Relaxed structures: amorphous SiO2/HfO2 with an oxide layer of 75% Pa and 25% Ta

Each slab has the added oxide between SiO2 below and HfO2 above. Learned potentials melted, quenched and relaxed it. DFT then relaxed only its middle, for up to 12 steps.

A slab (Hf24O116Pa6Si24Ta2), relaxed in r2SCAN:
172
Lattice="10.5 0 0 0 10.5 0 0 0 30" pbc="T T F"
O 8.519 3.264 5.525
O 7.074 5.351 5.454
O 4.987 6.878 5.614
O 9.658 9.838 5.646
O 0.181 1.954 5.794
O 0.359 4.674 5.806
O 10.15 7.222 5.817
O 5.812 2.971 5.893
O 3.707 4.437 5.929
O 2.232 6.563 5.884
O 7.643 7.976 5.895
Si 7.146 3.866 6.123
Si 6.57 6.749 6.105
Si 9.993 3.36 6.217
Si 3.713 6.039 6.277
Si 9.18 8.419 6.322
Si 0.029 0.477 6.445
Si 0.732 6.16 6.386
O 3.584 1.677 6.537
Si 4.358 3.107 6.626
O 1.559 10.446 6.654
Si 2.772 0.63 7.496
O 7.267 3.893 7.747
O 6.54 6.491 7.693
O 9.819 3.483 7.828
O 9.779 0.637 7.89
O 3.912 6.239 7.881
O 9.44 8.628 7.941
O 0.684 6.24 8.016
O 3.672 9.899 8.097
O 4.418 3.445 8.197
O 2.139 1.494 8.724
Si 8.556 4.02 8.702
Si 5.299 6.483 8.705
O 8.817 5.601 9.025
Si 9.726 9.904 8.966
Si 10.376 6.068 9.411
O 5.155 7.969 9.371
Si 4.098 9.228 9.534
Si 4.773 3.793 9.707
O 5.512 5.301 9.829
O 0.573 10.11 9.825
O 8.382 10.052 9.858
Si 1.246 1.091 10.045
O 8.359 3.176 10.067
O 0.853 4.953 10.115
O 3.329 4.062 10.293
O 2.845 8.521 10.278
O 0.168 2.218 10.409
O 5.569 2.548 10.374
O 10.214 7.368 10.402
O 4.701 10.47 10.391
Si 2.107 4.69 11.11
Si 5.393 1.165 11.249
Si 9.454 2.895 11.251
Si 7.783 9.702 11.335
O 2.175 0.959 11.358
O 6.84 8.408 11.463
O 2.497 6.164 11.647
O 6.817 0.512 11.73
Si 2.62 7.801 11.737
O 9.789 4.35 11.902
Si 10.204 7.989 11.945
O 9.178 9.252 12.122
O 7.556 5.657 12.173
O 2.04 3.502 12.253
Pa 5.772 6.767 12.346
O 1.229 8.398 12.318
O 4.338 1.765 12.439
Si 2.637 1.981 12.512
O 9.074 2.01 12.536
O 3.971 7.996 12.584
Si 8.985 5.391 12.843
O 4.999 4.856 13.015
O 9.807 6.782 12.959
O 2.259 1.656 14.024
O 6.78 2.453 14.001
O 6.327 7.244 14.225
O 8.904 4.708 14.312
Pa 4.939 3.346 14.459
Pa 8.807 2.366 14.664
O 10.212 0.856 14.912
O 3.079 4.01 15.122
O 5.662 9.634 15.375
O 0.296 3.302 15.552
O 4.167 1.533 15.786
O 5.243 5.348 15.858
O 1.358 6.08 16.035
Hf 5.853 7.782 16.074
O 8.054 0.788 16.153
Pa 2.04 2.082 16.171
O 9.625 8.523 16.347
O 1.372 10.109 16.296
O 6.034 3.031 16.43
Pa 10.027 5.224 16.434
O 3.803 7.649 16.417
Hf 5.939 0.675 16.538
Hf 3.196 5.585 16.552
O 7.813 6.396 16.603
Ta 9.911 10.391 16.581
O 8.372 3.882 16.736
Ta 6.655 4.747 17.121
Hf 2.898 9.33 17.322
O 6.947 8.929 17.483
O 2.959 3.699 17.553
O 10.448 1.347 17.77
O 4.744 9.937 17.832
O 2.686 0.889 18.005
O 5.846 6.396 18.039
Hf 8.652 7.931 18.012
O 0.209 4.15 18.088
O 2.94 5.993 18.521
O 9.34 9.792 18.547
O 6.432 1.195 18.556
O 9.633 6.289 18.572
O 6.449 4.164 18.964
O 2.263 8.65 19.01
Hf 2.93 4.108 19.544
Pa 6.145 9.553 19.526
Hf 9.793 0.993 19.706
O 8.744 2.809 19.842
Hf 9.919 4.685 19.814
O 7.476 7.885 19.784
Hf 2.79 1.146 19.989
O 4.329 2.697 19.975
O 1.562 2.752 19.959
Hf 6.272 6.173 19.985
Hf 6.634 2.392 20.051
Hf 2.957 7.162 20.098
O 4.829 7.891 20.063
O 4.547 0.101 20.542
O 1.004 0.231 20.504
O 7.878 0.387 20.503
O 1.278 5.415 20.49
O 4.381 5.424 20.546
O 8.064 5.336 20.56
O 2.808 1.495 22.155
O 6.314 1.492 22.155
O 9.811 1.495 22.158
O 2.808 6.746 22.157
O 6.313 6.742 22.152
O 9.814 6.743 22.152
O 6.312 4.215 22.345
O 6.312 9.464 22.348
O 9.811 9.466 22.349
O 2.812 4.216 22.352
O 9.812 4.215 22.354
O 2.811 9.467 22.354
Hf 1.06 0.082 22.641
Hf 4.562 0.08 22.637
Hf 8.062 0.081 22.639
Hf 1.062 5.331 22.64
Hf 4.562 5.33 22.636
Hf 8.062 5.329 22.635
Hf 2.812 2.743 23.741
Hf 6.311 2.744 23.738
Hf 9.811 2.744 23.744
Hf 2.81 7.994 23.742
Hf 6.312 7.992 23.738
Hf 9.811 7.993 23.738
O 1.061 1.449 24.115
O 4.561 1.447 24.11
O 8.062 1.449 24.114
O 1.059 6.699 24.115
O 4.563 6.696 24.11
O 8.063 6.698 24.108
O 1.062 3.892 24.168
O 4.562 3.889 24.163
O 8.058 3.892 24.165
O 1.058 9.141 24.166
O 4.562 9.138 24.164
O 8.06 9.14 24.165

A slab (Hf24O116Pa6Si24Ta2), relaxed in r2SCAN:
172
Lattice="10.5 0 0 0 10.5 0 0 0 30" pbc="T T F"
O 1.726 0.815 5.396
O 8.563 4.352 5.45
O 8.873 7.211 5.529
O 9.904 9.843 5.518
O 4.494 1.259 5.595
O 7.326 1.817 5.72
O 9.898 2.016 5.755
O 2.766 3.223 5.777
O 5.592 3.574 6.002
Si 0.227 0.651 6.059
Si 2.967 1.622 6.088
Si 8.563 2.838 6.136
Si 8.208 5.837 6.106
O 6.58 5.995 6.059
Si 5.797 2.002 6.263
O 1.761 5.754 6.282
Si 9.53 8.482 6.345
Si 2.728 4.519 6.731
Si 5.654 4.928 6.867
O 0.451 7.987 6.899
O 4.114 5.325 6.992
Si 1.43 6.865 7.433
O 8.553 8.902 7.558
O 0.432 0.506 7.674
O 2.876 1.287 7.683
O 8.455 3.114 7.749
O 8.64 5.703 7.677
O 5.712 1.647 7.834
O 2.188 3.916 8.146
O 2.737 7.598 8.063
O 6.353 4.644 8.313
Si 7.969 4.474 8.524
Si 1.719 0.686 8.658
O 0.811 6.047 8.685
O 6.681 10.021 8.976
Si 8.082 9.222 9.056
Si 6.154 1.037 9.267
O 4.705 8.54 9.297
O 2.252 9.825 9.331
Si 1.726 4.882 9.351
Si 3.098 8.454 9.375
O 1.367 1.692 9.821
O 7.319 7.872 9.767
O 7.277 1.944 10.039
O 3.143 5.31 9.976
O 8.362 4.32 10.064
O 9.088 9.784 10.188
O 4.968 0.873 10.367
O 0.773 4.171 10.429
Si 5.811 8.038 10.393
O 2.78 7.707 10.797
Si 0.731 2.632 10.924
Si 8.221 2.927 10.896
O 5.198 6.649 11.027
O 9.672 2.211 11.133
Si 3.601 6.323 11.153
O 5.772 9.142 11.6
Si 5.209 0.153 11.83
O 0.769 0.052 12.13
Ta 9.624 9.668 12.08
O 1.725 2.648 12.211
O 7.732 3.326 12.394
O 10.03 8.026 12.37
O 3.115 5.597 12.505
O 6.405 0.9 12.626
O 3.809 0.239 12.666
O 10.076 4.476 13.096
Pa 2.03 0.884 13.639
Si 8.581 4.089 13.573
Pa 1.621 4.612 13.668
O 8.765 10.131 13.809
O 7.794 5.42 14.019
O 0.634 2.188 14.408
Pa 7.127 1.182 14.593
O 3.065 3.139 14.55
O 1.639 6.42 14.59
O 5.564 2.504 14.817
O 8.612 2.994 14.797
O 1.007 9.943 14.801
O 5.855 10.076 15.031
Si 7.858 6.216 15.423
O 9.223 7.109 15.505
Si 4.354 3.275 15.555
O 4.851 4.809 15.68
O 6.439 6.937 15.71
O 0.55 4.48 15.926
Pa 9.766 9.288 15.858
Hf 10.407 2.593 16.205
O 9.127 0.937 16.329
Hf 1.083 6.366 16.494
O 7.919 5.098 16.638
O 4.429 8.083 16.828
O 6.696 1.112 16.895
Ta 4.986 6.299 16.895
O 0.645 8.287 16.921
Hf 5.799 9.587 16.909
O 3.928 2.57 16.958
O 2.957 5.84 17.033
O 7.797 8.972 16.987
O 1.264 1.409 17.059
O 9.465 3.124 18.14
O 4.421 0.024 18.182
Hf 2.877 1.441 18.203
Pa 8.119 1.277 18.416
O 4.928 5.075 18.483
O 6.376 7.014 18.496
O 0.974 6.072 18.585
O 9.471 9.977 18.587
Pa 7.957 4.898 18.694
O 9.027 6.714 18.734
O 6.813 3.122 18.785
O 1.918 3.254 18.889
Hf 2.759 5.101 19.031
O 2.05 9.897 19.05
O 6.742 10.073 18.986
Hf 8.017 8.427 19.119
O 3.368 7.134 19.273
Si 2.797 8.596 19.731
O 4.11 1.841 19.961
Hf 5.216 0.124 20.192
O 9.493 1.445 20.151
Hf 0.322 3.099 20.193
Hf 0.225 10.182 20.209
Hf 5.383 3.379 20.303
O 9.433 4.73 20.318
Hf 10.482 6.541 20.277
Hf 5.259 6.711 20.267
O 9.537 8.433 20.526
O 6.683 5.083 20.643
O 4.159 8.917 20.553
O 1.409 1.393 20.721
O 6.598 1.531 20.745
O 4.064 4.911 20.691
O 6.754 8.178 20.735
O 1.52 8.254 20.713
O 1.425 4.976 20.758
O 0.289 3.191 22.369
O 5.539 3.191 22.375
O 0.287 6.692 22.37
O 5.537 6.693 22.375
O 0.287 10.191 22.37
O 5.536 10.192 22.376
O 2.818 3.192 22.569
O 8.066 3.192 22.572
O 2.816 6.691 22.569
O 8.064 6.695 22.573
O 2.815 10.192 22.57
O 8.064 10.193 22.573
Hf 1.704 1.442 22.853
Hf 6.953 1.443 22.861
Hf 1.705 4.94 22.854
Hf 6.955 4.943 22.859
Hf 1.703 8.441 22.854
Hf 6.951 8.443 22.862
Hf 4.29 3.19 23.959
Hf 9.542 3.192 23.957
Hf 4.287 6.69 23.959
Hf 9.54 6.692 23.957
Hf 4.287 10.191 23.96
Hf 9.54 10.191 23.957
O 0.335 1.443 24.325
O 5.584 1.441 24.332
O 0.336 4.94 24.325
O 5.584 4.941 24.329
O 0.335 8.442 24.327
O 5.583 8.442 24.334
O 3.142 1.442 24.382
O 8.395 1.443 24.385
O 3.143 4.942 24.383
O 8.396 4.944 24.384
O 3.142 8.442 24.381
O 8.395 8.444 24.386

A slab (Hf24O116Pa6Si24Ta2), relaxed in r2SCAN:
172
Lattice="10.5 0 0 0 10.5 0 0 0 30" pbc="T T F"
O 9.453 1.031 5.411
O 2.692 1.472 5.424
O 0.976 9.902 5.403
O 3.265 4.152 5.646
O 9.105 8.671 5.61
O 3.424 9.337 5.596
O 4.354 6.725 5.669
O 8.498 3.562 5.793
Si 9.963 10.041 5.923
O 0.69 3.065 6.042
Si 2.359 10.477 6.018
O 5.934 4.643 6.081
O 8.193 6.123 6.137
Si 9.647 2.476 6.206
Si 2.338 2.895 6.174
Si 4.397 5.188 6.284
Si 4.208 8.184 6.416
Si 7.524 4.675 6.521
Si 8.807 7.499 6.743
O 5.645 8.907 6.695
O 9.979 10.101 7.545
O 10.143 7.243 7.606
O 2.252 0.192 7.65
O 2.799 2.696 7.73
O 9.347 2.107 7.769
O 3.351 7.867 7.769
O 7.769 8.031 7.85
O 7.481 0.161 7.897
O 3.961 5.355 7.852
Si 6.704 9.219 7.88
O 7.533 4.379 8.107
Si 9.003 0.622 8.326
Si 2.952 1.328 8.595
Si 3.072 6.487 8.605
O 1.5 6.109 8.738
O 4.458 0.77 8.859
Si 0.279 7.128 9.103
O 5.856 8.892 9.194
O 6.551 2.39 9.648
Si 7.151 3.971 9.592
O 1.071 8.41 9.74
O 9.073 0.644 9.925
O 2.237 1.518 10.017
O 6.158 5.176 10.083
O 3.75 6.453 10.061
Si 5.31 1.43 10.153
O 9.677 6.658 10.232
O 8.516 3.725 10.423
O 3.55 9.22 10.54
Si 5.156 9.06 10.608
Si 5.089 6.122 10.899
O 5.707 0.094 11.036
Si 2.038 8.821 10.991
O 4.593 2.526 11.149
O 5.55 7.638 11.366
Si 1.633 1.23 11.491
Pa 8.717 1.95 11.587
O 0.271 2.054 11.65
O 1.392 10.147 11.651
Si 9.111 6.743 11.773
O 4.653 5.115 12.11
O 2.159 7.628 12.064
O 8.496 8.222 12.052
O 7.953 5.688 12.21
Si 5.066 3.552 12.334
O 6.687 3.448 12.407
O 8.343 0.235 12.743
O 2.566 1.758 12.706
O 10.275 6.402 12.834
Si 7.768 4.434 13.229
Si 8.006 9.223 13.222
O 8.93 3.319 13.368
O 4.565 3.128 13.799
O 1.942 4.463 13.755
O 6.476 9.072 13.814
Pa 1.552 6.712 13.861
Ta 2.705 2.895 14.21
O 0.953 8.759 14.418
O 7.205 4.919 14.647
O 8.693 8.946 14.703
O 3.486 6.641 14.852
O 1.355 1.95 15.146
O 7.084 0.868 15.32
Pa 6.999 9.185 15.914
Si 1.02 9.149 15.963
O 1.179 6.386 16.055
O 3.361 2.873 16.253
O 2.542 8.753 16.408
Pa 8.194 1.967 16.473
Hf 7.003 5.313 16.595
O 0.822 0.112 16.715
O 8.833 5.925 16.797
O 10.286 8.461 16.834
O 6.361 3.355 16.871
Pa 3.256 6.862 16.862
O 5.789 6.883 16.854
O 5.391 9.869 16.861
Ta 1.67 1.966 17.034
O 10.203 2.647 16.982
O 8.456 10.471 17.245
Hf 10.368 6.637 17.83
Hf 4.607 2.922 17.992
O 3.229 1.233 18.174
O 1.667 3.542 18.204
O 4.294 5.041 18.235
O 1.877 6.155 18.439
Hf 10.239 9.856 18.497
O 8.343 2.407 18.572
O 6.952 5.23 18.719
O 4.023 8.146 18.692
O 5.896 1.446 18.807
O 1.292 8.685 18.842
O 0.753 1.222 18.922
O 6.566 8.517 18.889
Hf 5.149 10.048 18.903
Hf 10.274 3.107 19.131
O 9.303 7.948 19.148
O 9.762 5.079 19.246
Hf 5.574 6.676 19.156
O 3.775 3.051 19.94
O 8.911 10.437 20.004
Pa 2.639 4.925 20.102
Hf 2.409 1.3 20.248
Hf 7.525 1.577 20.283
Hf 2.524 8.412 20.303
O 3.742 10.207 20.309
Hf 7.975 4.757 20.399
Hf 7.918 8.681 20.372
O 4.089 6.456 20.533
O 9.067 3.032 20.767
O 1.265 3.152 20.757
O 6.558 3.322 20.802
O 6.922 6.711 20.78
O 6.476 10.241 20.758
O 1.434 6.697 20.873
O 1.321 10.163 20.893
O 2.498 1.458 22.462
O 7.749 1.457 22.463
O 2.498 4.951 22.46
O 7.747 4.954 22.465
O 2.497 8.456 22.457
O 7.746 8.455 22.462
O 5.22 1.452 22.651
O 10.47 1.46 22.658
O 5.22 4.949 22.656
O 10.469 4.955 22.656
O 5.219 8.451 22.654
O 10.469 8.456 22.658
Hf 1.088 3.208 22.946
Hf 6.338 3.202 22.945
Hf 1.083 6.705 22.941
Hf 6.334 6.701 22.945
Hf 1.085 10.208 22.944
Hf 6.335 10.203 22.944
Hf 3.752 1.451 24.045
Hf 9.001 1.457 24.049
Hf 3.749 4.949 24.046
Hf 9 4.954 24.049
Hf 3.747 8.451 24.043
Hf 8.997 8.454 24.048
O 2.457 3.206 24.421
O 7.706 3.205 24.421
O 2.453 6.706 24.413
O 7.702 6.708 24.42
O 2.454 10.203 24.417
O 7.704 10.205 24.42
O 4.899 3.198 24.47
O 10.149 3.208 24.474
O 4.894 6.699 24.469
O 10.145 6.704 24.47
O 4.896 10.201 24.467
O 10.146 10.207 24.469

A slab (Hf24O116Pa6Si24Ta2), relaxed in r2SCAN:
172
Lattice="10.5 0 0 0 10.5 0 0 0 30" pbc="T T F"
O 9.097 1.572 5.386
O 8.231 4.339 5.475
O 7.171 6.848 5.476
O 8.261 9.441 5.532
O 0.413 10.182 5.776
Si 9.341 0.075 6.037
O 5.529 4.785 6.147
O 3.192 10.084 6.127
Si 8.939 3.014 6.178
Si 7.1 5.345 6.157
Si 7.196 8.347 6.164
O 5.653 8.899 6.182
O 5.599 0.946 6.361
O 2.897 3.779 6.6
O 10.487 3.394 6.689
Si 4.717 10.113 6.747
Si 1.708 10.411 6.759
O 1.726 1.472 7.198
O 7.702 2.66 7.202
Si 4.393 4.19 7.205
Si 1.526 3.075 7.263
Si 6.295 1.896 7.499
O 9.164 0.213 7.655
O 7.541 5.536 7.716
O 7.702 8.119 7.694
O 5.116 2.912 7.901
O 1.435 9.415 8.016
O 4.138 5.215 8.438
O 4.487 10.1 8.356
O 6.744 0.899 8.69
Si 7.386 6.855 8.66
O 1.603 3.578 8.796
Si 8.28 0.438 8.976
O 5.848 6.997 9.159
Si 1.503 9.519 9.627
O 8.639 6.716 9.703
Si 4.126 0.477 9.76
Si 4.75 5.903 9.796
O 0.329 0.043 9.942
O 8.889 1.618 9.926
O 3.781 2.096 9.957
O 8.165 9.619 9.963
O 10.132 4.523 10.155
O 2.805 10.215 10.233
Si 0.996 3.676 10.287
O 1.331 8.136 10.404
O 4.978 4.476 10.644
Si 9.431 5.813 10.823
O 3.947 6.853 10.812
O 5.23 0.286 10.893
Si 10.093 1.1 10.878
Si 3.782 3.407 10.953
O 2.346 4.217 10.993
O 0.589 2.333 11.168
Si 8.278 9.518 11.571
O 0.148 6.394 11.725
O 8.225 5.458 11.85
Si 1.224 7.587 11.943
O 9.46 0.092 12.045
O 5.948 6.813 12.175
O 8.414 8.023 12.181
Si 4.273 7.33 12.43
O 7.027 10.031 12.38
Si 5.442 10.25 12.389
O 3.832 2.922 12.508
Si 7.484 6.708 12.569
O 4.511 8.965 12.602
O 2.588 7.209 12.716
O 0.527 8.675 12.93
O 8.904 2.347 13.357
O 5.415 0.791 13.623
Si 3.088 3.031 13.924
O 6.517 3.693 13.861
O 4.489 6.882 14.138
O 1.534 3.466 14.181
O 7.569 6.399 14.172
O 0.566 1.097 14.62
Pa 7.075 1.71 14.628
Ta 10.109 2.796 14.649
O 9.951 4.774 14.63
Pa 10.159 9.65 14.568
O 3.256 1.61 14.671
O 3.74 4.239 14.841
O 8.163 10.453 14.834
O 2.216 9.431 15.002
Pa 5.798 5.098 15.098
O 9.507 7.846 15.402
Ta 9.02 6.042 15.604
Pa 3.566 8.031 15.828
O 8.658 2.527 15.851
O 2.116 6.483 15.979
O 5.827 2.918 16.245
Pa 2.332 0.729 16.3
Pa 2.058 4.536 16.509
O 7.518 5.377 16.488
O 4.865 9.567 16.465
O 4.953 6.348 16.588
O 10.471 10.141 16.646
O 0.576 2.836 16.715
O 3.155 2.801 17.03
O 10.203 5.799 17.095
O 2.314 9.561 17.491
Hf 4.997 2.651 18.03
O 3.493 4.933 18.217
O 3.99 0.846 18.272
O 6.452 1.004 18.431
O 3.969 7.931 18.381
O 6.481 7.908 18.516
Hf 0.388 9.633 18.506
Hf 5.232 9.689 18.492
O 1.437 1.05 18.558
Hf 0.083 2.533 18.742
O 1.027 4.434 18.73
O 6.045 4.376 18.674
Hf 5.098 6.244 18.713
O 1.322 7.748 18.662
Hf 10.485 6.337 18.983
O 9.41 8.256 19.06
O 9.538 0.647 19.228
O 8.757 3.055 19.362
O 3.782 2.793 19.932
Hf 2.816 0.968 20.049
Hf 7.724 1.088 19.96
O 8.809 5.945 19.962
Hf 7.732 7.829 20.035
Hf 7.463 4.394 20.082
Hf 2.617 4.483 20.069
Hf 2.743 8.009 20.071
O 3.994 9.719 20.202
O 3.798 6.218 20.326
O 6.872 9.724 20.41
O 1.232 2.657 20.523
O 6.409 6.232 20.515
O 1.394 9.707 20.471
O 6.563 2.64 20.637
O 1.253 6.156 20.608
O 2.482 0.94 22.19
O 7.734 0.947 22.196
O 2.484 4.444 22.191
O 7.734 4.438 22.196
O 2.483 7.942 22.195
O 7.733 7.942 22.195
O 5.206 0.943 22.386
O 10.455 0.941 22.385
O 5.206 4.441 22.389
O 10.456 4.443 22.387
O 5.207 7.941 22.39
O 10.455 7.942 22.389
Hf 1.07 2.692 22.672
Hf 6.323 2.692 22.682
Hf 1.071 6.193 22.677
Hf 6.32 6.191 22.679
Hf 1.071 9.692 22.675
Hf 6.32 9.693 22.677
Hf 3.734 0.94 23.775
Hf 8.986 0.942 23.78
Hf 3.734 4.44 23.778
Hf 8.986 4.441 23.78
Hf 3.735 7.94 23.779
Hf 8.985 7.941 23.779
O 2.44 2.693 24.145
O 4.881 2.689 24.204
O 7.691 2.695 24.159
O 10.134 2.691 24.2
O 2.44 6.192 24.152
O 4.882 6.19 24.203
O 7.691 6.193 24.152
O 10.132 6.192 24.203
O 2.44 9.696 24.15
O 4.881 9.691 24.201
O 7.691 9.695 24.15
O 10.132 9.692 24.203

A slab (Hf24O116Pa6Si24Ta2), relaxed in r2SCAN:
172
Lattice="10.5 0 0 0 10.5 0 0 0 30" pbc="T T F"
O 8.393 4.509 5.233
O 8.244 7.063 5.223
O 7.973 9.884 5.308
O 0.347 5.81 5.444
O 7.394 2.097 5.575
O 5.726 4.216 5.708
O 3.001 4.612 5.737
Si 9.213 5.822 5.76
O 9.852 1.128 5.912
Si 7.237 3.66 6.012
Si 8.248 0.815 6.084
Si 8.273 8.459 6.065
O 0.649 3.451 6.155
Si 1.443 4.853 6.248
O 4.195 2.248 6.345
Si 4.308 3.884 6.432
O 9.821 8.393 6.501
Si 0.405 1.994 6.792
O 1.873 1.411 7.042
O 1.326 9.439 7.311
Si 3.43 1.327 7.432
O 9.158 5.789 7.386
O 7.431 8.527 7.48
O 3.8 10.243 7.537
O 7.784 0.582 7.638
O 7.485 3.846 7.625
O 1.698 5.361 7.778
Si 0.031 8.687 7.904
O 4.382 4.26 8.036
O 3.086 7.684 8.099
O 10.147 2.132 8.187
Si 2.68 9.255 8.159
Si 8.338 4.94 8.483
Si 7.905 9.722 8.519
Si 1.965 6.646 8.717
O 0.535 7.417 8.774
O 9.495 9.501 8.848
O 3.798 1.893 8.904
Si 4.395 3.323 9.375
O 9.502 4.354 9.459
O 7.287 5.636 9.469
Si 10.119 2.88 9.596
O 2.382 9.669 9.729
O 5.868 2.949 9.93
O 7.104 9.686 9.873
O 2.421 6.28 10.202
O 1.014 2.941 10.472
O 3.639 4.037 10.605
O 9.375 1.98 10.744
Si 7.103 5.483 11.097
Si 1.734 9.66 11.226
Si 6.389 2.674 11.435
O 5.547 5.758 11.411
O 0.75 8.389 11.357
Si 6.741 10.116 11.379
O 0.868 0.47 11.545
O 7.005 1.197 11.542
O 5.199 9.648 11.522
Si 0.296 1.932 11.582
O 8.363 6.395 11.627
O 7.378 3.953 11.724
Ta 3.553 5.603 11.73
Pa 10.486 6.554 12.021
O 3.829 7.403 12.293
O 2.828 9.734 12.423
O 5.185 2.587 12.527
O 1.7 5.546 12.492
Si 4.215 8.933 12.59
O 7.563 9.374 12.551
O 0.238 2.514 13.07
O 3.906 4.673 13.539
O 9.651 4.956 13.53
O 0.042 7.585 13.83
Si 4.776 3.316 13.897
O 7.088 6.738 14.088
O 4.971 9.002 14.05
Si 10.444 3.665 14.159
Hf 6.925 8.686 14.281
O 6.132 3.855 14.639
O 3.832 2.444 14.9
O 1.273 4.167 14.893
Pa 7.817 5.09 15.066
O 9.232 3.209 15.194
O 3.015 7.108 15.349
O 1.873 9.709 15.288
O 8.169 9.865 15.469
Pa 0.963 7.954 15.697
O 0.544 1.377 15.752
Pa 2.944 4.846 15.988
Hf 2.663 1.035 16.078
O 9.115 7.184 16.141
O 6.412 8.262 16.343
Pa 9.2 1.214 16.434
Hf 4.239 8.301 16.619
O 4.101 10.238 16.568
O 7.233 5.333 16.936
O 1.359 5.945 17.018
O 2.502 2.992 17.097
O 4.505 5.682 17.056
Ta 8.25 8.56 17.091
O 10.269 9.386 17.06
O 7.438 2.322 17.154
O 2.353 8.259 17.626
O 1.924 0.704 17.999
O 8.182 10.266 18.172
O 10.024 1.524 18.401
Si 6.55 2.465 18.515
Hf 6.12 5.999 18.482
O 4.864 7.745 18.529
O 7.549 7.639 18.627
O 5.673 1.117 18.747
O 5.641 3.837 18.7
O 0.042 4.205 18.68
Hf 1.262 9.469 18.743
Hf 1.442 2.592 18.89
Hf 1.127 5.971 19.069
O 10.413 7.691 19.058
O 2.527 4.485 19.323
O 7.901 5.411 19.633
O 7.767 2.557 19.692
O 2.998 9.62 19.902
Pa 8.797 0.586 20.05
O 3.016 2.142 20.094
Hf 9.242 4.003 20.204
Hf 4.434 0.638 20.257
Hf 4.212 3.96 20.288
Hf 8.768 7.219 20.273
O 5.077 5.918 20.409
Hf 4.019 7.896 20.372
O 0.286 10.105 20.46
O 2.227 6.929 20.563
O 0.196 2.441 20.686
O 10.306 5.696 20.781
O 8.328 9.292 20.767
O 5.377 2.402 20.858
O 5.32 9.443 21.018
O 7.516 6.801 21.85
O 9.877 7.774 22.061
O 9.244 3.703 22.229
O 4.162 4.173 22.341
O 6.792 0.791 22.45
Hf 0.087 9.703 22.415
O 4.179 0.793 22.501
O 9.499 0.896 22.478
O 6.69 4.238 22.459
O 4.229 7.643 22.465
O 1.407 4.266 22.684
Hf 0.738 6.262 22.666
Hf 5.669 2.519 22.836
Hf 0.337 2.464 22.943
Hf 5.775 6.053 22.866
O 1.479 0.607 23.008
O 1.501 8.21 23.214
Hf 5.576 9.732 23.179
Hf 8.35 7.474 23.538
O 6.375 8.001 23.668
Hf 8.261 4.166 23.862
O 9.654 5.899 23.874
Hf 8.129 0.853 24.015
Hf 2.955 4.269 23.986
O 9.089 9.374 23.977
Hf 3.055 0.989 24.147
Hf 3.195 7.615 24.123
O 7.023 2.605 24.345
O 4.302 2.59 24.377
O 7.224 5.84 24.364
O 4.38 5.881 24.386
O 1.926 6.024 24.427
O 9.498 2.523 24.496
O 1.824 2.599 24.549
O 3.756 9.57 24.572
O 6.513 10.41 24.754
